Relaxed structures from a DFT study of an adlayer of atomic H on Ir(211)

They can include metastable forms and reference structures, such as a clean host or a free molecule. Learned potentials proposed many of the starting structures, and made any amorphous part.

A slab (H12Ir72), relaxed in rev-vdW-DF2 with the first 36 atoms held:
84
Lattice="10.5678 0 0 -2.1136 10.3543 0 0 0 22.5" pbc="T T F"
Ir 9.511 0.863 6
Ir 7.397 2.589 6
Ir 5.284 4.314 6
Ir 3.17 6.04 6
Ir 1.057 7.766 6
Ir -1.057 9.492 6
Ir 3.523 0 6.788
Ir 1.409 1.726 6.788
Ir -0.705 3.451 6.788
Ir 7.75 5.177 6.788
Ir 5.636 6.903 6.788
Ir 3.523 8.629 6.788
Ir 5.988 0.863 7.575
Ir 3.875 2.589 7.575
Ir 1.761 4.314 7.575
Ir -0.352 6.04 7.575
Ir 8.102 7.766 7.575
Ir 5.988 9.492 7.575
Ir 0 0 8.363
Ir 8.454 1.726 8.363
Ir 6.341 3.451 8.363
Ir 4.227 5.177 8.363
Ir 2.114 6.903 8.363
Ir 0 8.629 8.363
Ir 2.466 0.863 9.151
Ir 0.352 2.589 9.151
Ir 8.806 4.314 9.151
Ir 6.693 6.04 9.151
Ir 4.579 7.766 9.151
Ir 2.466 9.492 9.151
Ir 7.045 0 9.938
Ir 4.932 1.726 9.938
Ir 2.818 3.451 9.938
Ir 0.705 5.177 9.938
Ir -1.409 6.903 9.938
Ir 7.045 8.629 9.938
Ir 9.492 0.839 10.706
Ir 7.378 2.565 10.706
Ir 5.265 4.291 10.706
Ir 3.151 6.016 10.706
Ir 1.038 7.742 10.706
Ir -1.076 9.468 10.706
Ir 1.388 1.699 11.468
Ir 9.842 3.425 11.468
Ir 7.728 5.151 11.468
Ir 5.615 6.877 11.468
Ir 3.501 8.602 11.468
Ir 1.388 10.328 11.468
Ir 5.997 0.873 12.274
Ir 3.883 2.599 12.274
Ir 1.77 4.324 12.274
Ir -0.344 6.05 12.274
Ir 8.111 7.776 12.274
Ir 5.997 9.502 12.274
Ir 0.027 0.032 13.129
Ir 8.481 1.758 13.129
Ir 6.367 3.483 13.129
Ir 4.253 5.209 13.129
Ir 2.14 6.935 13.129
Ir 0.026 8.661 13.129
Ir 2.469 0.866 13.777
Ir 0.355 2.592 13.777
Ir 8.81 4.318 13.777
Ir 6.696 6.044 13.777
Ir 4.583 7.769 13.777
Ir 2.469 9.495 13.777
Ir 4.883 1.665 14.571
Ir 2.769 3.391 14.571
Ir 0.655 5.116 14.571
Ir 9.11 6.842 14.571
Ir 6.996 8.568 14.571
Ir 4.882 10.294 14.571
H 8.123 1.321 14.811
H 6.011 3.046 14.811
H 3.896 4.773 14.811
H 1.784 6.497 14.811
H -0.331 8.224 14.811
H 8.124 9.949 14.811
H 6.045 0.932 15.731
H 3.933 2.659 15.731
H 1.819 4.384 15.731
H -0.295 6.11 15.731
H 8.159 7.836 15.731
H 6.046 9.562 15.731

A slab (H12Ir72), relaxed in rev-vdW-DF2 with the first 36 atoms held:
84
Lattice="10.5678 0 0 -2.1136 10.3543 0 0 0 22.5" pbc="T T F"
Ir 9.511 0.863 6
Ir 7.397 2.589 6
Ir 5.284 4.314 6
Ir 3.17 6.04 6
Ir 1.057 7.766 6
Ir -1.057 9.492 6
Ir 3.523 0 6.788
Ir 1.409 1.726 6.788
Ir -0.705 3.451 6.788
Ir 7.75 5.177 6.788
Ir 5.636 6.903 6.788
Ir 3.523 8.629 6.788
Ir 5.988 0.863 7.575
Ir 3.875 2.589 7.575
Ir 1.761 4.314 7.575
Ir -0.352 6.04 7.575
Ir 8.102 7.766 7.575
Ir 5.988 9.492 7.575
Ir 0 0 8.363
Ir 8.454 1.726 8.363
Ir 6.341 3.451 8.363
Ir 4.227 5.177 8.363
Ir 2.114 6.903 8.363
Ir 0 8.629 8.363
Ir 2.466 0.863 9.151
Ir 0.352 2.589 9.151
Ir 8.806 4.314 9.151
Ir 6.693 6.04 9.151
Ir 4.579 7.766 9.151
Ir 2.466 9.492 9.151
Ir 7.045 0 9.938
Ir 4.932 1.726 9.938
Ir 2.818 3.451 9.938
Ir 0.705 5.177 9.938
Ir -1.409 6.903 9.938
Ir 7.045 8.629 9.938
Ir 9.49 0.84 10.706
Ir 7.378 2.567 10.705
Ir 5.268 4.292 10.706
Ir 3.152 6.015 10.708
Ir 1.038 7.743 10.704
Ir -1.075 9.469 10.704
Ir 1.387 1.702 11.464
Ir 9.843 3.426 11.468
Ir 7.732 5.161 11.461
Ir 5.618 6.879 11.479
Ir 3.505 8.598 11.466
Ir 1.388 10.329 11.464
Ir 6 0.875 12.273
Ir 3.883 2.599 12.271
Ir 1.768 4.322 12.274
Ir -0.342 6.052 12.275
Ir 8.11 7.778 12.28
Ir 5.996 9.5 12.28
Ir 0.03 0.033 13.121
Ir 8.477 1.759 13.126
Ir 6.353 3.466 13.106
Ir 4.252 5.198 13.123
Ir 2.136 6.938 13.126
Ir 0.022 8.66 13.125
Ir 2.471 0.865 13.774
Ir 0.355 2.591 13.774
Ir 8.797 4.309 13.775
Ir 6.711 5.984 13.788
Ir 4.539 7.783 13.79
Ir 2.467 9.502 13.777
Ir 4.88 1.668 14.547
Ir 2.779 3.386 14.573
Ir 0.654 5.111 14.57
Ir 9.127 6.837 14.573
Ir 7.018 8.595 14.617
Ir 4.875 10.332 14.579
H 8.144 1.343 14.807
H 3.886 4.794 14.8
H 1.78 6.49 14.808
H -0.314 8.215 14.809
H 8.123 9.941 14.824
H 5.909 7.238 15.07
H 6.123 1.081 15.705
H 4.034 2.754 15.7
H 1.82 4.38 15.727
H -0.285 6.108 15.738
H 8.22 7.893 15.733
H 6.094 9.641 15.73

A slab (H12Ir72), relaxed in rev-vdW-DF2 with the first 36 atoms held:
84
Lattice="10.5678 0 0 -2.1136 10.3543 0 0 0 22.5" pbc="T T F"
Ir 9.511 0.863 6
Ir 7.397 2.589 6
Ir 5.284 4.314 6
Ir 3.17 6.04 6
Ir 1.057 7.766 6
Ir -1.057 9.492 6
Ir 3.523 0 6.788
Ir 1.409 1.726 6.788
Ir -0.705 3.451 6.788
Ir 7.75 5.177 6.788
Ir 5.636 6.903 6.788
Ir 3.523 8.629 6.788
Ir 5.988 0.863 7.575
Ir 3.875 2.589 7.575
Ir 1.761 4.314 7.575
Ir -0.352 6.04 7.575
Ir 8.102 7.766 7.575
Ir 5.988 9.492 7.575
Ir 0 0 8.363
Ir 8.454 1.726 8.363
Ir 6.341 3.451 8.363
Ir 4.227 5.177 8.363
Ir 2.114 6.903 8.363
Ir 0 8.629 8.363
Ir 2.466 0.863 9.151
Ir 0.352 2.589 9.151
Ir 8.806 4.314 9.151
Ir 6.693 6.04 9.151
Ir 4.579 7.766 9.151
Ir 2.466 9.492 9.151
Ir 7.045 0 9.938
Ir 4.932 1.726 9.938
Ir 2.818 3.451 9.938
Ir 0.705 5.177 9.938
Ir -1.409 6.903 9.938
Ir 7.045 8.629 9.938
Ir 9.492 0.84 10.705
Ir 7.378 2.564 10.706
Ir 5.264 4.296 10.707
Ir 3.155 6.018 10.708
Ir 1.037 7.742 10.706
Ir -1.074 9.47 10.704
Ir 1.388 1.699 11.465
Ir 9.839 3.426 11.465
Ir 7.726 5.153 11.469
Ir 5.622 6.881 11.465
Ir 3.503 8.602 11.466
Ir 1.389 10.327 11.464
Ir 5.995 0.873 12.273
Ir 3.883 2.597 12.273
Ir 1.777 4.329 12.275
Ir -0.343 6.048 12.273
Ir 8.106 7.775 12.275
Ir 5.997 9.5 12.275
Ir 0.025 0.03 13.128
Ir 8.487 1.758 13.133
Ir 6.375 3.467 13.106
Ir 2.137 6.937 13.123
Ir 0.025 8.663 13.131
Ir 4.222 5.184 13.162
Ir 2.465 0.865 13.775
Ir 0.354 2.592 13.774
Ir 8.815 4.318 13.779
Ir 6.699 6.035 13.81
Ir 4.566 7.785 13.777
Ir 2.469 9.498 13.776
Ir 4.876 1.678 14.573
Ir 2.755 3.375 14.557
Ir 0.671 5.116 14.576
H 5.067 5.488 14.626
Ir 9.111 6.84 14.569
Ir 6.999 8.58 14.573
Ir 4.882 10.299 14.572
H 8.126 1.323 14.816
H 6.036 3.032 14.792
H 1.778 6.518 14.805
H -0.333 8.227 14.812
H 8.121 9.948 14.821
H 6.044 0.935 15.729
H 3.994 2.757 15.707
H 1.908 4.466 15.708
H -0.287 6.115 15.727
H 8.159 7.839 15.729
H 6.049 9.568 15.734

A slab (H12Ir72), relaxed in rev-vdW-DF2 with the first 36 atoms held:
84
Lattice="10.5678 0 0 -2.1136 10.3543 0 0 0 22.5" pbc="T T F"
Ir 9.511 0.863 6
Ir 7.397 2.589 6
Ir 5.284 4.314 6
Ir 3.17 6.04 6
Ir 1.057 7.766 6
Ir -1.057 9.492 6
Ir 3.523 0 6.788
Ir 1.409 1.726 6.788
Ir -0.705 3.451 6.788
Ir 7.75 5.177 6.788
Ir 5.636 6.903 6.788
Ir 3.523 8.629 6.788
Ir 5.988 0.863 7.575
Ir 3.875 2.589 7.575
Ir 1.761 4.314 7.575
Ir -0.352 6.04 7.575
Ir 8.102 7.766 7.575
Ir 5.988 9.492 7.575
Ir 0 0 8.363
Ir 8.454 1.726 8.363
Ir 6.341 3.451 8.363
Ir 4.227 5.177 8.363
Ir 2.114 6.903 8.363
Ir 0 8.629 8.363
Ir 2.466 0.863 9.151
Ir 0.352 2.589 9.151
Ir 8.806 4.314 9.151
Ir 6.693 6.04 9.151
Ir 4.579 7.766 9.151
Ir 2.466 9.492 9.151
Ir 7.045 0 9.938
Ir 4.932 1.726 9.938
Ir 2.818 3.451 9.938
Ir 0.705 5.177 9.938
Ir -1.409 6.903 9.938
Ir 7.045 8.629 9.938
Ir 9.491 0.842 10.705
Ir 7.377 2.569 10.71
Ir 5.269 4.295 10.708
Ir 3.155 6.015 10.71
Ir 1.039 7.743 10.707
Ir -1.073 9.47 10.704
Ir 1.391 1.699 11.467
Ir 9.839 3.428 11.466
Ir 7.736 5.166 11.459
Ir 5.624 6.886 11.472
Ir 3.502 8.603 11.472
Ir 1.389 10.327 11.473
Ir 5.997 0.872 12.274
Ir 3.884 2.598 12.264
Ir 1.767 4.324 12.272
Ir -0.345 6.048 12.277
Ir 8.107 7.775 12.28
Ir 5.997 9.5 12.28
Ir 0.025 0.031 13.116
Ir 8.48 1.759 13.124
Ir 6.343 3.464 13.13
Ir 4.238 5.181 13.103
Ir 2.14 6.927 13.125
Ir 0.013 8.654 13.116
Ir 2.437 0.876 13.799
Ir 0.361 2.596 13.776
Ir 8.794 4.306 13.773
Ir 6.687 5.974 13.783
Ir 4.541 7.766 13.79
Ir 2.481 9.473 13.804
Ir 2.782 3.41 14.549
Ir 4.908 1.727 14.555
Ir 0.663 5.112 14.574
Ir 9.117 6.83 14.573
Ir 7.017 8.587 14.616
Ir 4.897 10.332 14.579
H 8.17 1.33 14.81
H 1.765 6.519 14.803
H -0.33 8.21 14.801
H 8.123 9.927 14.821
H 3.723 0.249 15.029
H 5.898 7.225 15.063
H 4.188 2.991 15.606
H 6.188 1.156 15.672
H 1.933 4.497 15.695
H -0.286 6.107 15.735
H 8.213 7.881 15.738
H 6.103 9.637 15.736

A slab (H14Ir72), relaxed in rev-vdW-DF2 with the first 36 atoms held:
86
Lattice="10.5678 0 0 -2.1136 10.3543 0 0 0 22.5" pbc="T T F"
Ir 9.511 0.863 6
Ir 7.397 2.589 6
Ir 5.284 4.314 6
Ir 3.17 6.04 6
Ir 1.057 7.766 6
Ir -1.057 9.492 6
Ir 3.523 0 6.788
Ir 1.409 1.726 6.788
Ir -0.705 3.451 6.788
Ir 7.75 5.177 6.788
Ir 5.636 6.903 6.788
Ir 3.523 8.629 6.788
Ir 5.988 0.863 7.575
Ir 3.875 2.589 7.575
Ir 1.761 4.314 7.575
Ir -0.352 6.04 7.575
Ir 8.102 7.766 7.575
Ir 5.988 9.492 7.575
Ir 0 0 8.363
Ir 8.454 1.726 8.363
Ir 6.341 3.451 8.363
Ir 4.227 5.177 8.363
Ir 2.114 6.903 8.363
Ir 0 8.629 8.363
Ir 2.466 0.863 9.151
Ir 0.352 2.589 9.151
Ir 8.806 4.314 9.151
Ir 6.693 6.04 9.151
Ir 4.579 7.766 9.151
Ir 2.466 9.492 9.151
Ir 7.045 0 9.938
Ir 4.932 1.726 9.938
Ir 2.818 3.451 9.938
Ir 0.705 5.177 9.938
Ir -1.409 6.903 9.938
Ir 7.045 8.629 9.938
Ir 9.492 0.84 10.704
Ir 7.378 2.564 10.702
Ir 5.265 4.291 10.704
Ir 3.152 6.017 10.704
Ir 1.037 7.742 10.702
Ir -1.076 9.468 10.704
Ir 1.391 1.704 11.477
Ir 9.846 3.423 11.467
Ir 7.726 5.154 11.467
Ir 5.619 6.881 11.477
Ir 3.505 8.6 11.467
Ir 1.385 10.332 11.467
Ir 5.998 0.875 12.275
Ir 3.881 2.597 12.277
Ir 1.768 4.322 12.277
Ir -0.342 6.052 12.275
Ir 8.108 7.774 12.277
Ir 5.995 9.499 12.277
Ir 0.021 0.025 13.106
Ir 8.48 1.755 13.116
Ir 6.365 3.482 13.116
Ir 4.248 5.203 13.106
Ir 2.139 6.932 13.116
Ir 0.024 8.659 13.116
Ir 2.488 0.826 13.79
Ir 0.312 2.602 13.79
Ir 8.813 4.322 13.779
Ir 6.715 6.003 13.79
Ir 4.539 7.779 13.79
Ir 2.472 9.499 13.779
Ir 4.904 1.672 14.574
Ir 2.794 3.421 14.617
Ir 0.658 5.139 14.574
Ir 9.131 6.849 14.574
Ir 7.021 8.598 14.617
Ir 4.885 10.316 14.574
H 8.122 1.337 14.807
H 6.027 3.048 14.807
H 3.892 4.767 14.817
H 1.781 6.514 14.807
H -0.314 8.225 14.807
H 8.12 9.944 14.817
H 1.677 2.053 15.065
H 5.904 7.23 15.065
H 6.064 0.954 15.744
H 3.998 2.723 15.735
H 1.869 4.461 15.735
H -0.277 6.131 15.744
H 8.225 7.9 15.735
H 6.096 9.639 15.735

A slab (H14Ir72), relaxed in rev-vdW-DF2 with the first 36 atoms held:
86
Lattice="10.5678 0 0 -2.1136 10.3543 0 0 0 22.5" pbc="T T F"
Ir 9.511 0.863 6
Ir 7.397 2.589 6
Ir 5.284 4.314 6
Ir 3.17 6.04 6
Ir 1.057 7.766 6
Ir -1.057 9.492 6
Ir 3.523 0 6.788
Ir 1.409 1.726 6.788
Ir -0.705 3.451 6.788
Ir 7.75 5.177 6.788
Ir 5.636 6.903 6.788
Ir 3.523 8.629 6.788
Ir 5.988 0.863 7.575
Ir 3.875 2.589 7.575
Ir 1.761 4.314 7.575
Ir -0.352 6.04 7.575
Ir 8.102 7.766 7.575
Ir 5.988 9.492 7.575
Ir 0 0 8.363
Ir 8.454 1.726 8.363
Ir 6.341 3.451 8.363
Ir 4.227 5.177 8.363
Ir 2.114 6.903 8.363
Ir 0 8.629 8.363
Ir 2.466 0.863 9.151
Ir 0.352 2.589 9.151
Ir 8.806 4.314 9.151
Ir 6.693 6.04 9.151
Ir 4.579 7.766 9.151
Ir 2.466 9.492 9.151
Ir 7.045 0 9.938
Ir 4.932 1.726 9.938
Ir 2.818 3.451 9.938
Ir 0.705 5.177 9.938
Ir -1.409 6.903 9.938
Ir 7.045 8.629 9.938
Ir 9.493 0.839 10.702
Ir 7.378 2.567 10.704
Ir 5.266 4.29 10.704
Ir 3.151 6.017 10.704
Ir 1.039 7.742 10.704
Ir -1.077 9.469 10.702
Ir 1.389 1.701 11.465
Ir 9.842 3.431 11.468
Ir 7.731 5.154 11.475
Ir 5.616 6.878 11.47
Ir 3.504 8.605 11.475
Ir 1.393 10.329 11.468
Ir 5.997 0.87 12.277
Ir 3.882 2.599 12.273
Ir 1.77 4.323 12.273
Ir -0.346 6.05 12.277
Ir 8.112 7.776 12.28
Ir 5.996 9.504 12.28
Ir 0.026 0.032 13.118
Ir 8.482 1.756 13.109
Ir 6.363 3.475 13.113
Ir 4.252 5.208 13.116
Ir 2.132 6.929 13.113
Ir 0.025 8.662 13.109
Ir 2.464 0.872 13.776
Ir 0.361 2.588 13.776
Ir 8.824 4.281 13.789
Ir 6.663 6.052 13.793
Ir 4.598 7.739 13.793
Ir 2.43 9.502 13.79
Ir 4.878 1.686 14.574
Ir 2.772 3.394 14.57
Ir 0.677 5.116 14.574
Ir 9.143 6.875 14.618
Ir 7.018 8.596 14.578
Ir 4.908 10.333 14.618
H 8.118 1.326 14.82
H 6 3.064 14.803
H 3.897 4.771 14.804
H 1.802 6.491 14.803
H -0.325 8.219 14.82
H 8.14 9.969 14.811
H 8.019 5.506 15.066
H 3.792 8.957 15.066
H 6.093 1.015 15.736
H 3.936 2.674 15.738
H 1.834 4.392 15.738
H -0.224 6.173 15.735
H 8.225 7.921 15.741
H 6.116 9.643 15.741

A slab (H14Ir72), relaxed in rev-vdW-DF2 with the first 36 atoms held:
86
Lattice="10.5678 0 0 -2.1136 10.3543 0 0 0 22.5" pbc="T T F"
Ir 9.511 0.863 6
Ir 7.397 2.589 6
Ir 5.284 4.314 6
Ir 3.17 6.04 6
Ir 1.057 7.766 6
Ir -1.057 9.492 6
Ir 3.523 0 6.788
Ir 1.409 1.726 6.788
Ir -0.705 3.451 6.788
Ir 7.75 5.177 6.788
Ir 5.636 6.903 6.788
Ir 3.523 8.629 6.788
Ir 5.988 0.863 7.575
Ir 3.875 2.589 7.575
Ir 1.761 4.314 7.575
Ir -0.352 6.04 7.575
Ir 8.102 7.766 7.575
Ir 5.988 9.492 7.575
Ir 0 0 8.363
Ir 8.454 1.726 8.363
Ir 6.341 3.451 8.363
Ir 4.227 5.177 8.363
Ir 2.114 6.903 8.363
Ir 0 8.629 8.363
Ir 2.466 0.863 9.151
Ir 0.352 2.589 9.151
Ir 8.806 4.314 9.151
Ir 6.693 6.04 9.151
Ir 4.579 7.766 9.151
Ir 2.466 9.492 9.151
Ir 7.045 0 9.938
Ir 4.932 1.726 9.938
Ir 2.818 3.451 9.938
Ir 0.705 5.177 9.938
Ir -1.409 6.903 9.938
Ir 7.045 8.629 9.938
Ir 9.49 0.842 10.707
Ir 7.381 2.567 10.706
Ir 5.267 4.29 10.707
Ir 3.152 6.016 10.704
Ir 1.046 7.754 10.7
Ir -1.075 9.469 10.705
Ir 1.387 1.702 11.473
Ir 9.835 3.429 11.479
Ir 7.735 5.148 11.48
Ir 5.62 6.874 11.47
Ir 3.5 8.604 11.47
Ir 1.388 10.331 11.477
Ir 5.993 0.871 12.276
Ir 3.882 2.597 12.278
Ir 1.764 4.326 12.273
Ir -0.35 6.042 12.268
Ir 8.11 7.769 12.271
Ir 5.997 9.5 12.274
Ir 0.027 0.031 13.122
Ir 8.478 1.747 13.107
Ir 6.356 3.482 13.101
Ir 4.253 5.211 13.124
Ir 2.135 6.93 13.118
Ir 0.019 8.648 13.115
Ir 2.428 0.876 13.79
Ir 0.362 2.595 13.783
Ir 8.803 4.307 13.849
Ir 6.689 6.051 13.78
Ir 4.587 7.768 13.777
Ir 2.485 9.456 13.791
Ir 4.911 1.698 14.617
Ir 2.771 3.414 14.575
Ir 0.669 5.131 14.576
Ir 9.114 6.857 14.575
Ir 6.999 8.571 14.571
Ir 4.904 10.297 14.574
H 8.148 1.311 14.799
H 6.004 3.047 14.813
H 3.892 4.793 14.812
H 1.788 6.503 14.814
H -0.337 8.23 14.81
H 8.127 9.947 14.809
H 3.797 0.33 15.068
H 8.473 3.907 15.363
H 6.114 0.999 15.735
H 3.986 2.737 15.734
H 1.838 4.415 15.738
H -0.26 6.157 15.723
H 8.17 7.853 15.732
H 6.06 9.571 15.737

A slab (H14Ir72), relaxed in rev-vdW-DF2 with the first 36 atoms held:
86
Lattice="10.5678 0 0 -2.1136 10.3543 0 0 0 22.5" pbc="T T F"
Ir 9.511 0.863 6
Ir 7.397 2.589 6
Ir 5.284 4.314 6
Ir 3.17 6.04 6
Ir 1.057 7.766 6
Ir -1.057 9.492 6
Ir 3.523 0 6.788
Ir 1.409 1.726 6.788
Ir -0.705 3.451 6.788
Ir 7.75 5.177 6.788
Ir 5.636 6.903 6.788
Ir 3.523 8.629 6.788
Ir 5.988 0.863 7.575
Ir 3.875 2.589 7.575
Ir 1.761 4.314 7.575
Ir -0.352 6.04 7.575
Ir 8.102 7.766 7.575
Ir 5.988 9.492 7.575
Ir 0 0 8.363
Ir 8.454 1.726 8.363
Ir 6.341 3.451 8.363
Ir 4.227 5.177 8.363
Ir 2.114 6.903 8.363
Ir 0 8.629 8.363
Ir 2.466 0.863 9.151
Ir 0.352 2.589 9.151
Ir 8.806 4.314 9.151
Ir 6.693 6.04 9.151
Ir 4.579 7.766 9.151
Ir 2.466 9.492 9.151
Ir 7.045 0 9.938
Ir 4.932 1.726 9.938
Ir 2.818 3.451 9.938
Ir 0.705 5.177 9.938
Ir -1.409 6.903 9.938
Ir 7.045 8.629 9.938
Ir 9.492 0.84 10.704
Ir 7.387 2.575 10.699
Ir 5.264 4.292 10.705
Ir 3.151 6.019 10.709
Ir 1.039 7.745 10.706
Ir -1.073 9.467 10.707
Ir 1.395 1.699 11.471
Ir 9.843 3.424 11.467
Ir 7.724 5.154 11.47
Ir 5.613 6.883 11.481
Ir 3.499 8.604 11.483
Ir 1.393 10.323 11.48
Ir 5.993 0.868 12.27
Ir 3.883 2.591 12.271
Ir 1.767 4.321 12.272
Ir -0.345 6.048 12.273
Ir 8.108 7.776 12.279
Ir 5.992 9.501 12.277
Ir 0.025 0.036 13.117
Ir 8.476 1.753 13.119
Ir 6.365 3.476 13.118
Ir 4.251 5.201 13.118
Ir 2.138 6.923 13.106
Ir 0.013 8.659 13.108
Ir 2.464 0.872 13.78
Ir 0.351 2.591 13.774
Ir 8.814 4.315 13.777
Ir 6.714 6.005 13.789
Ir 4.552 7.775 13.795
Ir 2.46 9.492 13.851
Ir 4.887 1.686 14.576
Ir 2.765 3.392 14.571
Ir 0.658 5.116 14.57
Ir 9.134 6.843 14.574
Ir 7.027 8.602 14.619
Ir 4.895 10.327 14.579
H 8.126 1.343 14.816
H 6.002 3.061 14.813
H 3.891 4.77 14.805
H 1.79 6.486 14.796
H -0.315 8.221 14.799
H 8.127 9.949 14.826
H 5.914 7.238 15.075
H 2.131 9.094 15.365
H 6.083 0.993 15.73
H 3.939 2.679 15.732
H 1.818 4.385 15.732
H -0.28 6.116 15.738
H 8.231 7.899 15.734
H 6.111 9.653 15.734

A slab (H16Ir72), relaxed in rev-vdW-DF2 with the first 36 atoms held:
88
Lattice="10.5678 0 0 -2.1136 10.3543 0 0 0 22.5" pbc="T T F"
Ir 9.511 0.863 6
Ir 7.397 2.589 6
Ir 5.284 4.314 6
Ir 3.17 6.04 6
Ir 1.057 7.766 6
Ir -1.057 9.492 6
Ir 3.523 0 6.788
Ir 1.409 1.726 6.788
Ir -0.705 3.451 6.788
Ir 7.75 5.177 6.788
Ir 5.636 6.903 6.788
Ir 3.523 8.629 6.788
Ir 5.988 0.863 7.575
Ir 3.875 2.589 7.575
Ir 1.761 4.314 7.575
Ir -0.352 6.04 7.575
Ir 8.102 7.766 7.575
Ir 5.988 9.492 7.575
Ir 0 0 8.363
Ir 8.454 1.726 8.363
Ir 6.341 3.451 8.363
Ir 4.227 5.177 8.363
Ir 2.114 6.903 8.363
Ir 0 8.629 8.363
Ir 2.466 0.863 9.151
Ir 0.352 2.589 9.151
Ir 8.806 4.314 9.151
Ir 6.693 6.04 9.151
Ir 4.579 7.766 9.151
Ir 2.466 9.492 9.151
Ir 7.045 0 9.938
Ir 4.932 1.726 9.938
Ir 2.818 3.451 9.938
Ir 0.705 5.177 9.938
Ir -1.409 6.903 9.938
Ir 7.045 8.629 9.938
Ir 9.491 0.839 10.701
Ir 7.379 2.565 10.701
Ir 5.266 4.292 10.701
Ir 3.151 6.017 10.701
Ir 1.038 7.742 10.701
Ir -1.075 9.469 10.701
Ir 1.395 1.702 11.476
Ir 9.843 3.426 11.468
Ir 7.729 5.159 11.476
Ir 5.622 6.879 11.476
Ir 3.502 8.603 11.468
Ir 1.389 10.336 11.476
Ir 5.995 0.872 12.28
Ir 3.879 2.594 12.281
Ir 1.769 4.323 12.28
Ir -0.345 6.049 12.28
Ir 8.106 7.771 12.281
Ir 5.996 9.5 12.28
Ir 0.019 0.022 13.093
Ir 8.477 1.754 13.108
Ir 6.358 3.475 13.093
Ir 4.247 5.199 13.093
Ir 2.136 6.931 13.108
Ir 0.017 8.652 13.093
Ir 2.441 0.833 13.803
Ir 0.318 2.604 13.793
Ir 8.828 4.284 13.793
Ir 6.668 6.01 13.802
Ir 4.545 7.781 13.793
Ir 2.487 9.461 13.793
Ir 4.93 1.701 14.621
Ir 2.795 3.444 14.621
Ir 0.679 5.146 14.578
Ir 9.157 6.878 14.621
Ir 7.022 8.621 14.621
Ir 4.907 10.323 14.578
H 8.14 1.339 14.806
H 6.022 3.044 14.813
H 3.891 4.784 14.813
H 1.799 6.516 14.806
H -0.318 8.22 14.813
H 8.118 9.96 14.813
H 3.803 0.308 15.066
H 1.657 2.06 15.065
H 8.032 5.484 15.066
H 5.882 7.239 15.066
H 4.024 2.771 15.745
H 8.251 7.948 15.745
H 6.124 1.016 15.751
H 1.885 4.478 15.752
H -0.217 6.193 15.751
H 6.112 9.654 15.752

A slab (H16Ir72), relaxed in rev-vdW-DF2 with the first 36 atoms held:
88
Lattice="10.5678 0 0 -2.1136 10.3543 0 0 0 22.5" pbc="T T F"
Ir 9.511 0.863 6
Ir 7.397 2.589 6
Ir 5.284 4.314 6
Ir 3.17 6.04 6
Ir 1.057 7.766 6
Ir -1.057 9.492 6
Ir 3.523 0 6.788
Ir 1.409 1.726 6.788
Ir -0.705 3.451 6.788
Ir 7.75 5.177 6.788
Ir 5.636 6.903 6.788
Ir 3.523 8.629 6.788
Ir 5.988 0.863 7.575
Ir 3.875 2.589 7.575
Ir 1.761 4.314 7.575
Ir -0.352 6.04 7.575
Ir 8.102 7.766 7.575
Ir 5.988 9.492 7.575
Ir 0 0 8.363
Ir 8.454 1.726 8.363
Ir 6.341 3.451 8.363
Ir 4.227 5.177 8.363
Ir 2.114 6.903 8.363
Ir 0 8.629 8.363
Ir 2.466 0.863 9.151
Ir 0.352 2.589 9.151
Ir 8.806 4.314 9.151
Ir 6.693 6.04 9.151
Ir 4.579 7.766 9.151
Ir 2.466 9.492 9.151
Ir 7.045 0 9.938
Ir 4.932 1.726 9.938
Ir 2.818 3.451 9.938
Ir 0.705 5.177 9.938
Ir -1.409 6.903 9.938
Ir 7.045 8.629 9.938
Ir 9.492 0.84 10.698
Ir 7.378 2.564 10.703
Ir 5.264 4.29 10.703
Ir 3.152 6.017 10.7
Ir 1.039 7.743 10.7
Ir -1.075 9.47 10.7
Ir 1.394 1.701 11.467
Ir 9.84 3.432 11.464
Ir 7.734 5.166 11.471
Ir 5.617 6.88 11.479
Ir 3.507 8.606 11.477
Ir 1.399 10.334 11.47
Ir 5.994 0.874 12.294
Ir 3.884 2.593 12.286
Ir 1.769 4.322 12.269
Ir -0.345 6.049 12.278
Ir 8.109 7.776 12.285
Ir 5.997 9.502 12.282
Ir 0.025 0.033 13.098
Ir 8.477 1.755 13.098
Ir 6.363 3.473 13.082
Ir 4.248 5.194 13.099
Ir 2.13 6.927 13.1
Ir 0.022 8.664 13.106
Ir 2.443 0.875 13.768
Ir 0.349 2.593 13.773
Ir 8.829 4.281 13.79
Ir 6.678 6.011 13.806
Ir 4.561 7.741 13.808
Ir 2.438 9.481 13.778
Ir 2.75 3.413 14.569
Ir 0.68 5.12 14.573
Ir -1.401 6.876 14.618
Ir 7.056 8.634 14.623
Ir 4.936 10.34 14.62
Ir 4.856 1.663 14.675
H 6.009 3.07 14.739
H 8.139 1.337 14.813
H 3.878 4.789 14.787
H 1.805 6.49 14.794
H -0.301 8.222 14.819
H 8.147 9.972 14.825
H 8.028 5.494 15.065
H 5.908 7.233 15.066
H 3.804 8.959 15.076
H 6.164 1.111 15.731
H 4.046 2.81 15.718
H -0.21 6.178 15.741
H 8.271 7.956 15.747
H 1.835 4.406 15.75
H 6.159 9.696 15.761
H 4.173 0.824 15.853
